Relaxed crystal structures

Rh3Sn (Pmmn), relaxed in r2SCAN:
{"group": "Pmmn", "origin": 2, "cell": {"a": 4.538, "b": 5.627, "c": 4.738}, "sites": [["Rh", "2a", 0.25, 0.25, 0.1864], ["Rh", "4e", 0.25, 0.5037, 0.6746], ["Sn", "2b", 0.25, 0.75, 0.1744]]}

Rh2WSn (Pmmn), relaxed in r2SCAN:
{"group": "Pmmn", "origin": 2, "cell": {"a": 4.666, "b": 5.564, "c": 4.83}, "sites": [["W", "2a", 0.25, 0.25, 0.2019], ["Rh", "4e", 0.25, 0.5033, 0.6906], ["Sn", "2b", 0.25, 0.75, 0.1945]]}

Ru3Sn (Pmmn), relaxed in r2SCAN:
{"group": "Pmmn", "origin": 2, "cell": {"a": 4.46, "b": 5.579, "c": 4.843}, "sites": [["Ru", "2a", 0.25, 0.25, 0.1676], ["Ru", "4e", 0.25, 0.4914, 0.6418], ["Sn", "2b", 0.25, 0.75, 0.1448]]}

Ir2SnB (Pmmn), relaxed in r2SCAN:
{"group": "Pmmn", "origin": 2, "cell": {"a": 3.289, "b": 5.574, "c": 6.351}, "sites": [["B", "2a", 0.25, 0.25, 0.5859], ["Ir", "4e", 0.25, 0.5078, 0.3188], ["Sn", "2b", 0.25, 0.75, 0.9434]]}

Os2SnB (Pmmn), relaxed in r2SCAN:
{"group": "Pmmn", "origin": 2, "cell": {"a": 2.973, "b": 5.913, "c": 6.496}, "sites": [["B", "2a", 0.25, 0.25, 0.5682], ["Os", "4e", 0.25, 0.5074, 0.3243], ["Sn", "2b", 0.25, 0.75, 0.9515]]}

Rh2IrSn (Pmmn), relaxed in r2SCAN:
{"group": "Pmmn", "origin": 2, "cell": {"a": 4.563, "b": 5.603, "c": 4.769}, "sites": [["Ir", "2a", 0.25, 0.25, 0.1887], ["Rh", "4e", 0.25, 0.5035, 0.673], ["Sn", "2b", 0.25, 0.75, 0.1716]]}

Tc3Sn (Pmmn), relaxed in r2SCAN:
{"group": "Pmmn", "origin": 2, "cell": {"a": 4.587, "b": 5.411, "c": 5.042}, "sites": [["Tc", "2a", 0.25, 0.25, 0.162], ["Tc", "4e", 0.25, 0.4798, 0.6363], ["Sn", "2b", 0.25, 0.75, 0.1387]]}

Tc3Sn (Pmmn), no spin, relaxed in r2SCAN:
{"group": "Pmmn", "origin": 2, "cell": {"a": 4.576, "b": 5.4, "c": 5.064}, "sites": [["Tc", "2a", 0.25, 0.25, 0.1604], ["Tc", "4e", 0.25, 0.4791, 0.6336], ["Sn", "2b", 0.25, 0.75, 0.1371]]}

Rh2PtSn (Pmmn), relaxed in r2SCAN:
{"group": "Pmmn", "origin": 2, "cell": {"a": 4.551, "b": 5.772, "c": 4.735}, "sites": [["Pt", "2a", 0.25, 0.25, 0.1915], ["Rh", "4e", 0.25, 0.5085, 0.6796], ["Sn", "2b", 0.25, 0.75, 0.1839]]}

Ir2SnSi (Pmmn), relaxed in r2SCAN:
{"group": "Pmmn", "origin": 2, "cell": {"a": 3.751, "b": 5.635, "c": 6.349}, "sites": [["Si", "2a", 0.25, 0.25, 0.6095], ["Ir", "4e", 0.25, 0.5016, 0.3049], ["Sn", "2b", 0.25, 0.75, 0.9253]]}

Rh3Sn (I4/mmm), relaxed in r2SCAN:
{"group": "I4/mmm", "cell": {"a": 3.958, "c": 15.402}, "sites": [["Rh", "4c", 0, 0.5, 0], ["Rh", "4d", 0, 0.5, 0.25], ["Rh", "4e", 0, 0, 0.1268], ["Sn", "4e", 0, 0, 0.3763]]}
